Relaxed point defects in Ge4TeSe3 (R3m)

Each is one defect in a periodic cell, named by the atoms that it adds and removes. Nearby atoms may have rearranged, and its site needn't be the most stable one. Unless it was free, the lattice is the bulk crystal's, which may come from another functional.

As in place of one Se atom (AsGe24Se17Te6, charge -1), relaxed in r2SCAN+rVV10:
48
Lattice="0 -9.1858 -3.5673 0 0 10.7019 -11.9327 -2.2965 -3.5673" pbc="T T T"
Se -9.875 -10.369 -4.797
Ge -11.924 -9.326 -3.762
Ge -3.958 -9.334 -3.757
Ge -9.858 -5.643 -3.635
Ge -0.139 -9.053 -3.353
Ge -6.113 -5.63 -3.367
Ge -8.076 -9.084 -3.346
Se -5.74 -1.297 -1.653
Se -9.716 -8.198 -1.638
Se -1.751 -8.212 -1.642
Te -0.026 -4.599 -1.467
Te -7.966 -4.611 -1.448
Se -5.918 -8.077 -1.197
Se -4.021 -4.59 -1.134
Ge -7.94 -7.022 -0.163
Ge -9.868 -10.22 -0.064
Ge -5.886 -3.296 -0.077
Ge -6.134 -10.212 0.197
Ge -4.099 -6.75 0.245
Ge -10.115 -3.329 0.173
Ge -2.134 -3.314 0.182
Se -5.707 -5.893 1.958
Te -7.965 -9.214 2.124
Te -3.987 -2.304 2.12
Se -9.948 -5.781 2.338
Se -1.909 -5.812 2.3
Se -4.002 -9.225 2.383
Se -8.011 -2.326 2.433
Se -0.021 -2.322 2.396
Ge -5.849 -7.928 3.493
Ge -3.817 -4.671 3.45
Ge -1.881 -1.085 3.503
Ge -10.136 -7.913 3.738
Ge -2.143 -7.918 3.73
Ge -8.131 -4.515 3.758
Ge -0.242 -4.429 3.866
As -1.955 -3.542 5.445
Se -9.692 -3.612 5.505
Te -4.001 -6.92 5.68
Te -0.02 -0.018 5.681
Se -5.88 -3.507 5.898
Se -7.981 -6.911 5.999
Se -0.062 -6.887 5.98
Ge -0.133 -2.482 6.872
Ge -1.948 -5.553 6.99
Ge -7.9 -2.44 6.964
Ge -4.043 -2.23 7.274
Se -1.927 -1.194 9.47
